Relaxed structures from a DFT study of Cu on Hf's site in free-standing monolayer 1T-HfS2

They can include metastable forms and reference structures, such as a clean host or a free molecule. Learned potentials proposed many of the starting structures, and made any amorphous part.

A slab (CuHf35S72, charge +1), relaxed in r2SCAN+rVV10:
108
Lattice="21.7999 0 0 -10.8999 18.8793 0 0 0 19" pbc="T T F"
S 10.616 15.92 7.78
S 9.573 14.09 7.862
S 5.38 1.044 7.99
S 9.064 1.04 8.008
S 7.233 4.185 8.003
S 10.899 4.191 8.02
S 1.773 7.323 8.031
S 5.43 7.326 7.976
S 12.722 7.334 8.019
S 9.075 7.362 8.002
S -3.635 10.479 8.031
S -0.02 10.494 8.014
S 3.614 10.51 8.004
S 10.904 10.535 8.038
S 14.552 10.477 8.044
S -5.447 13.608 8.023
S -1.822 13.642 8.011
S 1.807 13.672 8.019
S -7.334 16.748 7.986
S -3.648 16.786 7.988
S 0.005 16.788 8.035
S 12.74 1.037 8.064
S 16.389 1.041 8.113
S 3.525 4.139 8.082
S 14.557 4.174 8.069
S -1.813 7.322 8.062
S 16.357 7.323 8.051
S 7.251 10.6 8.066
S 12.812 13.542 8.052
S 5.509 13.64 8.131
S 3.658 16.792 8.104
S 1.577 1.012 8.19
S 18.226 4.139 8.157
S -0.03 4.159 8.195
S 7.292 16.768 8.207
S 20.118 1.022 8.25
Hf 7.222 0.01 9.436
Hf 5.395 3.139 9.445
Hf 9.056 3.141 9.431
Hf 3.591 6.247 9.434
Hf 7.256 6.275 9.433
Hf 10.888 6.285 9.445
Hf 1.795 9.43 9.433
Hf 5.401 9.362 9.389
Hf 9.08 9.441 9.437
Hf 12.739 9.401 9.444
Hf -0.036 12.584 9.449
Hf 3.539 12.606 9.434
Hf -5.44 15.741 9.399
Hf -7.344 18.876 9.413
Hf 10.877 0.015 9.467
Hf 12.71 3.147 9.479
Hf 16.374 3.156 9.547
Hf -0.016 6.295 9.539
Hf 14.539 6.274 9.481
Hf 18.176 6.267 9.495
Hf -5.427 9.409 9.479
Hf -1.824 9.429 9.472
Hf -7.205 12.54 9.508
Hf -3.628 12.581 9.457
Hf 11.019 12.556 9.539
Hf 12.752 15.645 9.456
Hf -1.826 15.744 9.452
Hf 1.796 15.759 9.511
Hf 14.533 0.021 9.552
Hf 18.19 0.036 9.554
Cu -0.024 0.169 9.589
Hf 5.423 15.769 9.566
Hf 1.721 3.125 9.714
Hf 7.045 12.477 9.699
Hf -1.755 3.137 9.757
Hf 9.056 15.791 9.774
S -9.316 17.865 10.677
S 7.246 8.399 10.849
S -5.513 17.817 10.848
S 3.655 2.03 10.935
S 7.239 2.09 10.867
S 10.865 2.106 10.893
S 5.438 5.244 10.868
S 9.061 5.247 10.87
S 12.69 5.255 10.901
S -3.629 8.401 10.924
S 0.007 8.435 10.921
S 3.633 8.401 10.862
S 10.881 8.404 10.876
S 14.522 8.388 10.909
S -5.402 11.519 10.931
S -1.809 11.547 10.901
S 1.803 11.539 10.885
S 12.763 11.504 10.942
S 9.095 11.602 10.85
S -7.277 14.7 10.893
S -3.663 14.7 10.872
S -0.033 14.684 10.899
S 3.594 14.661 10.94
S -1.861 17.84 10.877
S 1.784 17.841 10.938
S 9.306 17.982 10.873
S 14.506 2.111 10.956
S 18.124 2.081 11.049
S -1.839 5.338 11.022
S 1.844 5.33 10.984
S 16.335 5.263 10.951
S 5.338 11.468 10.984
S 7.269 14.633 11.014
S 10.964 14.649 10.992
S 5.453 17.838 11.006
S 0.007 2.28 11.22

A slab (CuHf35S72, charge +1), relaxed in r2SCAN+rVV10:
108
Lattice="21.7999 0 0 -10.8999 18.8793 0 0 0 19" pbc="T T F"
S 19.855 1.056 7.563
S 16.24 1.062 7.797
S 18.104 4.247 7.753
S 7.296 16.649 7.839
S 0.146 4.205 7.855
S 14.497 4.207 7.924
S -1.832 7.372 7.877
S 1.875 7.354 7.936
S 16.333 7.359 7.944
S -0.009 10.509 7.94
S 5.461 13.588 7.945
S 3.598 16.762 7.913
S 12.663 1.047 7.974
S 3.718 4.188 8.024
S 10.867 4.189 8.024
S 5.488 7.334 8.002
S 9.08 7.334 8.04
S 12.698 7.356 8.005
S -3.66 10.527 7.983
S 3.655 10.484 7.958
S 7.287 10.472 8.001
S 14.512 10.532 8.045
S 1.798 13.635 7.958
S 9.123 13.583 8.025
S -1.856 13.663 8.03
S -0.051 16.785 8.019
S 9.021 1.039 8.092
S 7.24 4.163 8.103
S 10.906 10.517 8.065
S -5.492 13.711 8.132
S 12.705 13.773 8.234
S 10.999 16.732 8.229
S -3.716 16.787 8.161
S 5.291 0.968 8.328
S -7.347 16.885 8.419
S 1.416 0.949 8.758
Hf 19.917 3.113 8.947
Hf 7.268 18.874 9.028
Cu 10.376 18.692 9.07
Hf 16.333 3.127 9.278
Hf -0.041 6.335 9.268
Hf 18.163 6.293 9.339
Hf 5.437 15.725 9.317
Hf 3.639 18.861 9.341
Hf 12.715 3.136 9.408
Hf 1.94 3.412 9.44
Hf 14.538 6.289 9.39
Hf 3.697 6.402 9.435
Hf 16.338 9.443 9.42
Hf -1.828 9.46 9.366
Hf 1.805 9.463 9.359
Hf 5.473 9.476 9.428
Hf -0.01 12.598 9.407
Hf 3.623 12.592 9.384
Hf 7.266 12.58 9.436
Hf 1.807 15.73 9.397
Hf 9.057 15.678 9.433
Hf 9.099 3.144 9.512
Hf 7.291 6.292 9.503
Hf 10.913 6.293 9.462
Hf 9.095 9.439 9.475
Hf 12.717 9.437 9.473
Hf -3.645 12.582 9.481
Hf 14.507 12.6 9.541
Hf -1.824 15.735 9.507
Hf 0.001 18.87 9.465
Hf 5.492 3.123 9.614
Hf 10.909 12.588 9.557
Hf -3.638 18.873 9.577
Hf -5.452 15.707 9.678
Hf -9.082 15.785 9.963
Hf -7.254 18.761 10.08
S 0.193 1.658 10.353
S 18.301 2.067 10.555
S -1.79 5.096 10.616
S 9.014 17.888 10.639
S 5.535 17.865 10.677
S 14.604 2.086 10.778
S 16.394 5.187 10.759
S -3.607 8.342 10.801
S -0.01 8.361 10.773
S 1.814 11.529 10.823
S 3.649 14.694 10.804
S 7.2 14.691 10.843
S 1.862 17.826 10.835
S 10.945 2.096 10.9
S 12.753 5.227 10.855
S 1.763 5.334 10.861
S 5.43 5.311 10.934
S 9.103 5.254 10.928
S 3.609 8.425 10.858
S 7.252 8.409 10.899
S 10.906 8.378 10.907
S 14.558 8.355 10.863
S -5.427 11.486 10.91
S -1.797 11.502 10.855
S 5.423 11.543 10.858
S 9.035 11.521 10.92
S 0.032 14.666 10.874
S 7.303 2.116 11.013
S 3.56 2.261 11.032
S 12.712 11.497 10.962
S -3.577 14.635 10.989
S -1.772 17.821 10.955
S -7.196 14.569 11.131
S 10.743 14.638 11.054
S -5.304 17.776 11.212
S -8.939 17.689 11.437

A slab (CuHf35S72, charge +1), relaxed in r2SCAN+rVV10:
108
Lattice="21.7999 0 0 -10.8999 18.8793 0 0 0 19" pbc="T T F"
S 5.423 1.05 8.051
S 9.074 1.044 8.062
S 12.725 1.044 8.062
S 16.376 1.049 8.052
S 0.001 4.198 8.065
S 3.62 4.172 8.053
S 7.261 4.193 8.061
S 10.9 4.194 8.057
S 14.538 4.193 8.061
S 18.179 4.173 8.052
S -1.818 7.337 8.069
S 1.818 7.337 8.069
S 5.441 7.337 8.062
S 9.082 7.343 8.057
S 12.718 7.343 8.057
S 16.359 7.337 8.062
S -3.632 10.489 8.07
S 0 10.488 8.069
S 3.632 10.489 8.07
S 7.267 10.499 8.062
S 10.9 10.494 8.061
S 14.533 10.499 8.062
S -5.455 13.636 8.069
S -1.817 13.636 8.069
S 1.818 13.636 8.07
S 5.455 13.637 8.07
S 9.097 13.658 8.053
S 12.702 13.657 8.051
S -7.263 16.78 8.064
S -3.636 16.786 8.069
S 0 16.781 8.071
S 3.637 16.786 8.07
S 7.265 16.78 8.066
S 1.681 0.97 8.172
S 20.117 0.972 8.167
S 10.9 16.938 8.171
Cu -0.002 0.001 9.5
Hf 3.659 0.001 9.5
Hf 7.275 0 9.5
Hf 10.901 0 9.5
Hf 14.528 0 9.501
Hf 18.146 0 9.499
Hf 5.451 3.148 9.507
Hf 16.348 3.148 9.507
Hf -1.828 3.165 9.499
Hf 1.827 3.167 9.502
Hf 9.084 3.151 9.494
Hf 12.715 3.15 9.493
Hf -3.637 6.299 9.5
Hf -0.001 6.296 9.493
Hf 3.636 6.299 9.5
Hf 7.27 6.292 9.493
Hf 10.9 6.293 9.493
Hf 14.529 6.293 9.493
Hf -5.45 9.439 9.5
Hf -1.814 9.443 9.506
Hf 1.814 9.442 9.506
Hf 5.45 9.44 9.5
Hf 9.086 9.437 9.493
Hf 12.714 9.438 9.494
Hf -7.263 12.58 9.5
Hf -3.63 12.587 9.506
Hf 0 12.586 9.506
Hf 3.63 12.587 9.507
Hf 7.263 12.581 9.5
Hf 10.899 12.584 9.508
Hf -9.072 15.711 9.499
Hf -5.449 15.732 9.491
Hf -1.816 15.729 9.506
Hf 1.815 15.729 9.507
Hf 5.447 15.732 9.493
Hf 9.071 15.714 9.502
S -0.001 1.942 10.831
S -9.221 17.91 10.827
S 9.218 17.909 10.832
S 3.636 2.099 10.935
S 7.263 2.094 10.93
S 10.9 2.099 10.93
S 14.537 2.094 10.931
S 18.165 2.099 10.935
S -1.803 5.222 10.947
S 1.803 5.223 10.949
S 5.445 5.243 10.93
S 9.082 5.244 10.93
S 12.717 5.244 10.93
S 16.355 5.243 10.93
S -3.634 8.381 10.938
S 0 8.385 10.939
S 3.633 8.381 10.938
S 7.268 8.39 10.929
S 10.9 8.392 10.93
S 14.532 8.39 10.929
S -5.459 11.543 10.938
S -1.818 11.536 10.943
S 1.818 11.537 10.943
S 5.459 11.542 10.938
S 9.082 11.542 10.931
S 12.718 11.542 10.93
S -7.279 14.707 10.948
S -3.638 14.687 10.938
S 0 14.686 10.943
S 3.638 14.687 10.939
S 7.279 14.707 10.949
S 10.901 14.681 10.935
S -5.477 17.829 10.948
S -1.826 17.836 10.938
S 1.825 17.836 10.938
S 5.476 17.831 10.948

A slab (CuHf35S72, charge +1, net moment 2 μB), relaxed in r2SCAN+rVV10:
108
Lattice="21.7999 0 0 -10.8999 18.8793 0 0 0 19" pbc="T T F"
S 19.983 0.899 7.926
S 18.133 4.189 7.875
S 16.32 1.019 8.004
S 0.123 4.241 7.953
S 14.53 4.172 8.029
S 16.351 7.33 8.008
S -1.826 7.365 7.965
S 1.872 7.369 8.017
S -3.652 10.513 8.023
S -0.005 10.514 8.013
S 3.649 10.499 8.04
S 1.801 13.648 8.047
S 5.445 13.619 8.048
S 7.259 16.71 8.017
S 3.612 16.767 8.049
S 9.032 1.045 8.128
S 12.688 1.035 8.074
S 3.732 4.222 8.06
S 7.264 4.179 8.137
S 10.892 4.178 8.088
S 5.492 7.349 8.062
S 9.091 7.326 8.084
S 12.715 7.326 8.052
S 7.278 10.476 8.057
S 10.901 10.477 8.067
S 14.525 10.493 8.051
S 9.08 13.594 8.058
S -5.487 13.682 8.089
S -1.846 13.664 8.063
S 12.705 13.655 8.105
S 10.89 16.693 8.076
S -3.693 16.811 8.138
S -0.035 16.79 8.086
S -7.325 16.913 8.237
S 5.312 1.021 8.26
S 1.401 1.081 8.645
Hf 19.944 3.126 9.125
Hf 16.351 3.105 9.429
Hf -3.63 6.291 9.421
Hf -0.025 6.34 9.368
Hf -1.825 9.46 9.434
Hf 1.805 9.474 9.443
Hf 7.305 18.843 9.382
Hf 12.724 3.132 9.499
Hf 1.98 3.43 9.505
Hf 7.3 6.301 9.549
Hf 10.922 6.29 9.515
Hf 14.549 6.275 9.461
Hf 3.705 6.419 9.499
Hf 9.097 9.434 9.511
Hf 12.723 9.426 9.491
Hf 16.339 9.439 9.459
Hf 5.476 9.486 9.495
Hf -3.651 12.586 9.492
Hf -0.015 12.605 9.475
Hf 3.621 12.596 9.479
Hf 7.266 12.586 9.496
Hf 10.895 12.568 9.517
Hf 14.504 12.587 9.517
Hf -1.841 15.738 9.53
Hf 1.801 15.733 9.501
Hf 5.436 15.721 9.479
Hf 9.06 15.693 9.502
Cu 10.668 18.475 9.509
Hf 0.004 18.871 9.533
Hf 3.65 18.855 9.479
Hf 7.263 0.003 9.576
Hf 5.502 3.15 9.632
Hf 9.104 3.151 9.558
Hf -5.488 15.713 9.568
Hf 12.666 15.743 9.618
Hf -7.266 18.836 9.877
S 0.231 1.757 10.361
S -1.775 5.115 10.742
S 18.306 2.115 10.765
S 14.588 2.091 10.906
S 12.753 5.234 10.928
S 16.401 5.21 10.857
S 1.79 5.348 10.943
S -3.612 8.348 10.865
S -0.014 8.386 10.858
S 3.618 8.434 10.932
S 10.917 8.383 10.943
S 14.556 8.366 10.905
S -5.447 11.506 10.919
S -1.828 11.524 10.903
S 1.798 11.538 10.906
S 5.431 11.541 10.934
S 9.07 11.524 10.944
S 12.713 11.51 10.946
S -0.014 14.675 10.939
S 3.62 14.679 10.925
S 7.23 14.658 10.939
S 1.822 17.825 10.942
S 5.472 17.83 10.892
S 9.007 17.775 10.931
S 7.291 2.102 11.031
S 10.928 2.094 10.968
S 5.446 5.307 10.979
S 9.107 5.253 10.978
S 7.267 8.411 10.951
S -7.278 14.642 10.995
S 10.841 14.639 10.983
S -3.651 14.669 10.964
S -1.829 17.825 10.986
S 3.612 2.227 11.053
S -9.215 17.753 11.078
S -5.439 17.798 11.125

A slab (CuHf35S72, charge +1), relaxed in HSE06:
108
Lattice="21.8967 0 0 -10.9484 18.9631 0 0 0 19" pbc="T T F"
S 19.935 1.083 7.544
S 16.3 1.079 7.775
S 18.179 4.274 7.754
S 7.331 16.717 7.815
S 0.144 4.224 7.856
S 14.558 4.234 7.93
S -1.846 7.405 7.883
S 1.882 7.385 7.934
S -0.013 10.551 7.935
S 5.491 13.64 7.929
S 1.803 13.69 7.938
S 3.609 16.839 7.886
S 12.714 1.059 7.962
S 3.74 4.217 8.017
S 10.915 4.217 8.033
S 5.52 7.37 8.007
S 12.754 7.391 8.031
S 16.402 7.393 7.965
S 3.675 10.524 7.951
S 7.327 10.513 8.01
S -3.683 10.569 7.996
S 9.173 13.628 8.024
S -1.872 13.717 8.025
S -0.057 16.86 8.001
S 9.059 1.048 8.086
S 7.275 4.188 8.106
S 9.124 7.369 8.062
S 10.958 10.559 8.094
S 14.575 10.572 8.072
S -5.519 13.764 8.144
S -3.737 16.856 8.157
S 5.314 0.967 8.329
S 12.764 13.835 8.266
S 11.048 16.814 8.258
S -7.383 16.952 8.437
S 1.42 0.961 8.758
Hf 19.994 3.137 8.939
Hf 18.235 0.003 8.982
Cu 10.443 18.787 9.052
Hf 16.398 3.143 9.274
Hf 18.242 6.324 9.349
Hf -0.041 6.369 9.265
Hf 1.815 9.508 9.348
Hf 5.455 15.796 9.283
Hf 3.648 18.943 9.319
Hf 12.769 3.15 9.406
Hf 1.954 3.446 9.429
Hf 14.6 6.317 9.408
Hf 3.719 6.435 9.429
Hf -1.836 9.503 9.369
Hf 5.497 9.518 9.43
Hf 16.41 9.485 9.442
Hf 3.639 12.648 9.361
Hf 7.294 12.627 9.431
Hf -0.011 12.654 9.39
Hf 9.082 15.719 9.413
Hf 1.812 15.798 9.368
Hf -0.001 18.954 9.447
Hf 9.139 3.159 9.51
Hf 7.325 6.32 9.514
Hf 10.96 6.32 9.481
Hf 9.137 9.48 9.498
Hf 12.774 9.475 9.501
Hf -3.661 12.636 9.488
Hf -1.831 15.804 9.491
Hf 5.518 3.136 9.604
Hf 10.963 12.641 9.579
Hf 14.573 12.652 9.558
Hf -3.651 18.957 9.567
Hf -5.471 15.772 9.68
Hf -9.111 15.851 9.994
Hf -7.274 18.837 10.089
S 0.224 1.663 10.351
S 18.376 2.064 10.531
S -1.797 5.115 10.609
S 5.56 17.945 10.636
S 9.069 17.968 10.576
S 14.666 2.087 10.764
S 16.468 5.202 10.763
S -3.616 8.378 10.809
S -0.005 8.4 10.765
S -1.797 11.556 10.849
S 1.825 11.584 10.802
S 5.441 11.601 10.846
S 3.665 14.762 10.771
S 7.223 14.762 10.823
S 1.869 17.9 10.808
S 10.992 2.097 10.889
S 12.809 5.241 10.863
S 5.45 5.33 10.928
S 9.14 5.27 10.935
S 1.775 5.365 10.852
S 7.276 8.446 10.906
S 10.951 8.412 10.929
S 14.625 8.388 10.883
S 3.623 8.466 10.85
S -5.445 11.538 10.923
S 9.066 11.577 10.928
S 0.036 14.732 10.85
S -1.778 17.898 10.936
S 7.333 2.122 11.003
S 3.57 2.272 11.012
S 12.77 11.549 10.983
S -3.586 14.703 10.985
S -7.217 14.631 11.145
S 10.777 14.708 11.055
S -5.315 17.854 11.209
S -8.957 17.765 11.456

A slab (CuHf35S72, charge +1, net moment 2 μB), relaxed in HSE06:
108
Lattice="21.8967 0 0 -10.9484 18.9631 0 0 0 19" pbc="T T F"
S 20.082 0.892 7.945
S 18.221 4.206 7.89
S 16.393 1.024 8.008
S 14.6 4.192 8.04
S 0.121 4.265 7.963
S -1.834 7.398 7.985
S 1.877 7.403 8.028
S 16.427 7.36 8.028
S 3.664 10.543 8.048
S -3.669 10.555 8.044
S -0.009 10.557 8.027
S 3.626 16.839 8.048
S 7.289 16.78 8.019
S 9.074 1.05 8.123
S 12.747 1.04 8.074
S 7.302 4.203 8.133
S 10.945 4.2 8.091
S 3.755 4.256 8.054
S 5.52 7.387 8.066
S 9.136 7.36 8.094
S 12.776 7.358 8.068
S 7.313 10.519 8.066
S 10.953 10.518 8.082
S 14.592 10.533 8.07
S 9.12 13.645 8.064
S -5.51 13.734 8.099
S -1.857 13.718 8.073
S 1.806 13.703 8.052
S 5.469 13.674 8.053
S 12.76 13.707 8.115
S 10.932 16.76 8.081
S -3.71 16.88 8.136
S -0.036 16.861 8.085
S 5.337 1.024 8.249
S -7.358 16.982 8.235
S 1.398 1.113 8.642
Hf 20.038 3.139 9.139
Hf 16.425 3.117 9.437
Hf -3.644 6.317 9.436
Hf -0.023 6.372 9.381
Hf 7.329 18.923 9.381
Hf 12.782 3.144 9.499
Hf 1.999 3.463 9.498
Hf 7.336 6.329 9.55
Hf 10.973 6.315 9.522
Hf 14.615 6.3 9.476
Hf 3.727 6.454 9.5
Hf -1.834 9.503 9.452
Hf 1.814 9.518 9.451
Hf 5.501 9.528 9.5
Hf 9.139 9.474 9.522
Hf 12.781 9.464 9.506
Hf 16.413 9.478 9.478
Hf -3.668 12.641 9.505
Hf 7.295 12.635 9.501
Hf 10.945 12.618 9.527
Hf 14.569 12.639 9.526
Hf -0.016 12.66 9.481
Hf 3.636 12.651 9.479
Hf 9.089 15.743 9.5
Hf -1.851 15.807 9.528
Hf 1.806 15.801 9.497
Hf 5.455 15.788 9.475
Cu 10.715 18.559 9.498
Hf 3.662 18.937 9.478
Hf 0.003 18.953 9.526
Hf 7.294 0.003 9.565
Hf 5.53 3.166 9.617
Hf 9.147 3.163 9.551
Hf -5.513 15.783 9.565
Hf 12.723 15.807 9.616
Hf -7.3 18.924 9.858
S 0.265 1.769 10.357
S -1.78 5.132 10.749
S 18.388 2.118 10.764
S 14.65 2.095 10.904
S 16.475 5.227 10.866
S 12.809 5.251 10.931
S 1.808 5.378 10.944
S -3.627 8.382 10.879
S -0.011 8.423 10.868
S 14.621 8.399 10.919
S 3.638 8.473 10.934
S -5.473 11.559 10.93
S -1.835 11.578 10.912
S 1.807 11.591 10.908
S 5.454 11.592 10.935
S 9.108 11.573 10.949
S -0.015 14.743 10.936
S 3.634 14.744 10.92
S 7.258 14.721 10.937
S 9.05 17.847 10.918
S 1.827 17.903 10.934
S 5.493 17.905 10.886
S 7.323 2.11 11.016
S 10.975 2.1 10.96
S 3.632 2.238 11.033
S 5.473 5.326 10.971
S 9.146 5.271 10.975
S 7.299 8.444 10.953
S 10.964 8.416 10.952
S 12.77 11.56 10.955
S -7.311 14.71 10.994
S -3.67 14.741 10.963
S 10.888 14.703 10.981
S -1.84 17.907 10.975
S -9.271 17.839 11.052
S -5.47 17.883 11.11

A slab (CuHf35S72, net moment 1 μB), relaxed in HSE06:
108
Lattice="21.8967 0 0 -10.9484 18.9631 0 0 0 19" pbc="T T F"
S 10.96 16.63 7.627
S -7.217 16.893 7.844
S 9.093 13.641 7.886
S 12.795 13.591 7.871
S -5.441 13.665 7.94
S 7.194 16.93 7.942
S 5.541 1.126 8.004
S 9.142 1.083 8.033
S 12.761 1.081 8.044
S 1.97 1.314 8.023
S -3.623 10.488 8.039
S 7.294 10.528 8.042
S 10.945 10.507 7.997
S 14.621 10.481 8.002
S -1.808 13.677 7.999
S 1.82 13.676 8.015
S 5.456 13.666 7.99
S -3.61 16.881 7.967
S 0 16.871 8.009
S 3.613 16.881 8.01
S 16.388 1.112 8.06
S 7.3 4.234 8.091
S 10.958 4.221 8.078
S 14.626 4.206 8.117
S 16.46 7.322 8.099
S 5.473 7.372 8.107
S 9.124 7.369 8.069
S 12.786 7.353 8.06
S 0.007 10.493 8.073
S 3.642 10.503 8.065
S 3.599 4.219 8.205
S -1.79 7.309 8.156
S 1.798 7.327 8.154
S 18.391 4.106 8.303
S -0.077 4.1 8.364
Cu -10.289 18.581 8.581
S 20.385 0.614 8.844
Hf 9.142 15.785 9.141
Hf -9.119 15.82 9.158
Hf 3.652 0.025 9.349
Hf -5.469 15.807 9.338
Hf 7.28 0.008 9.445
Hf 12.786 9.485 9.448
Hf -3.648 12.633 9.421
Hf 7.301 12.639 9.443
Hf -7.289 12.653 9.366
Hf 10.975 12.65 9.363
Hf -1.833 15.796 9.42
Hf 1.802 15.784 9.431
Hf 5.445 15.759 9.379
Hf 10.901 0.002 9.471
Hf 14.487 0.006 9.478
Hf 5.468 3.172 9.53
Hf 9.119 3.167 9.506
Hf 12.768 3.178 9.526
Hf 7.306 6.327 9.53
Hf 10.947 6.33 9.505
Hf 14.601 6.324 9.52
Hf -5.464 9.476 9.478
Hf -1.824 9.462 9.524
Hf 1.832 9.469 9.534
Hf 5.477 9.472 9.512
Hf 9.131 9.493 9.471
Hf -0.011 12.625 9.457
Hf 3.635 12.624 9.46
Hf 7.037 18.925 9.517
Hf 16.441 3.185 9.6
Hf 3.66 6.298 9.574
Hf 18.262 6.291 9.568
Hf 0.022 6.311 9.653
Hf 1.788 3.132 9.837
Hf -1.715 3.164 10.044
S -9.194 17.899 10.541
S 9.285 18.229 10.471
S -7.342 14.78 10.718
S 10.925 14.854 10.671
S 12.769 11.639 10.828
S -3.675 14.755 10.825
S 7.385 14.836 10.754
S -5.481 17.877 10.811
S 7.323 2.08 10.927
S 10.942 2.09 10.929
S 9.142 5.272 10.949
S 7.325 8.459 10.938
S 10.962 8.459 10.908
S 14.591 8.455 10.917
S -5.486 11.611 10.853
S -1.837 11.609 10.9
S 1.823 11.612 10.917
S 5.495 11.634 10.898
S 9.157 11.644 10.851
S -0.011 14.749 10.871
S 3.651 14.752 10.862
S 5.403 17.826 10.934
S -1.83 17.888 10.881
S 1.803 17.884 10.903
S 3.748 1.997 10.988
S 14.557 2.07 10.955
S 5.514 5.269 10.988
S 12.769 5.277 10.953
S 16.4 5.282 11.005
S -3.66 8.446 10.955
S 0 8.467 11.001
S 3.673 8.472 10.972
S 18.137 2.003 11.068
S 1.881 5.357 11.095
S -1.844 5.378 11.174
S 0.1 2.316 11.373

A slab (CuHf35S72, net moment 1 μB), relaxed in HSE06:
108
Lattice="21.8967 0 0 -10.9484 18.9631 0 0 0 19" pbc="T T F"
S 19.873 1.155 7.628
S 7.291 16.767 7.846
S 16.323 1.086 7.874
S 0.117 4.272 7.938
S 18.216 4.269 7.888
S 3.607 16.842 7.946
S 12.717 1.061 8.009
S 14.577 4.232 8.003
S -1.841 7.407 7.994
S 1.867 7.397 8.012
S 5.507 7.373 8.049
S 16.42 7.384 8.048
S 3.664 10.529 8.015
S 7.317 10.505 8.039
S -0.013 10.55 8.022
S 5.477 13.648 7.972
S 9.154 13.599 8.007
S 1.802 13.69 8.007
S 11.102 16.595 8.02
S -0.052 16.857 8.047
S 9.063 1.047 8.105
S 3.722 4.218 8.059
S 7.281 4.194 8.121
S 10.926 4.214 8.068
S 9.128 7.363 8.085
S 12.771 7.377 8.077
S 10.968 10.523 8.097
S 14.6 10.537 8.113
S -3.671 10.558 8.073
S -1.862 13.711 8.081
S -5.499 13.742 8.159
S 12.805 13.734 8.207
S -3.72 16.858 8.161
S 5.312 0.982 8.304
S -7.357 16.979 8.364
Cu 10.292 18.581 8.576
S 1.287 1.004 8.845
Hf 20.05 3.154 9.14
Hf 7.314 18.95 9.16
Hf 5.477 15.796 9.342
Hf 9.146 15.787 9.349
Hf 16.419 3.133 9.366
Hf -3.651 6.321 9.448
Hf -0.021 6.37 9.379
Hf 1.823 9.511 9.437
Hf 3.65 12.653 9.427
Hf 1.818 15.807 9.429
Hf 3.656 18.95 9.371
Hf 12.772 3.148 9.455
Hf 9.127 3.157 9.527
Hf 1.924 3.408 9.51
Hf 7.32 6.316 9.532
Hf 10.959 6.317 9.513
Hf 14.606 6.308 9.478
Hf 3.713 6.414 9.481
Hf -1.831 9.503 9.467
Hf 5.502 9.521 9.477
Hf 9.134 9.482 9.512
Hf 12.777 9.472 9.537
Hf 16.415 9.484 9.52
Hf -3.662 12.642 9.542
Hf 10.963 12.641 9.533
Hf -0.008 12.661 9.466
Hf 7.317 12.654 9.451
Hf -1.84 15.813 9.532
Hf -0.008 18.957 9.485
Hf 7.268 0.003 9.572
Hf 5.488 3.132 9.601
Hf 14.574 12.645 9.579
Hf -5.492 15.79 9.656
Hf -9.128 15.849 9.836
Hf -7.349 18.868 10.044
S 0.197 1.812 10.469
S 9.154 17.976 10.539
S 18.354 2.075 10.671
S 5.527 17.932 10.721
S 14.648 2.085 10.833
S -1.788 5.149 10.755
S 3.671 14.769 10.831
S 7.277 14.772 10.814
S 10.978 2.1 10.924
S 12.796 5.24 10.916
S 16.458 5.21 10.856
S 1.789 5.37 10.933
S -3.617 8.386 10.904
S 0.004 8.424 10.866
S 7.289 8.442 10.936
S 14.614 8.391 10.946
S 3.639 8.459 10.908
S -1.802 11.578 10.925
S 1.833 11.598 10.879
S 5.461 11.604 10.888
S 9.091 11.583 10.932
S 0.026 14.75 10.908
S 1.853 17.909 10.86
S 7.323 2.12 11.008
S 5.462 5.321 10.958
S 9.134 5.266 10.959
S 10.945 8.41 10.956
S -5.446 11.547 10.979
S 12.756 11.555 10.993
S -3.616 14.73 11.008
S 10.806 14.721 10.989
S -1.803 17.911 10.961
S 3.614 2.256 11.066
S -7.249 14.657 11.097
S -5.368 17.872 11.176
S -8.99 17.717 11.372
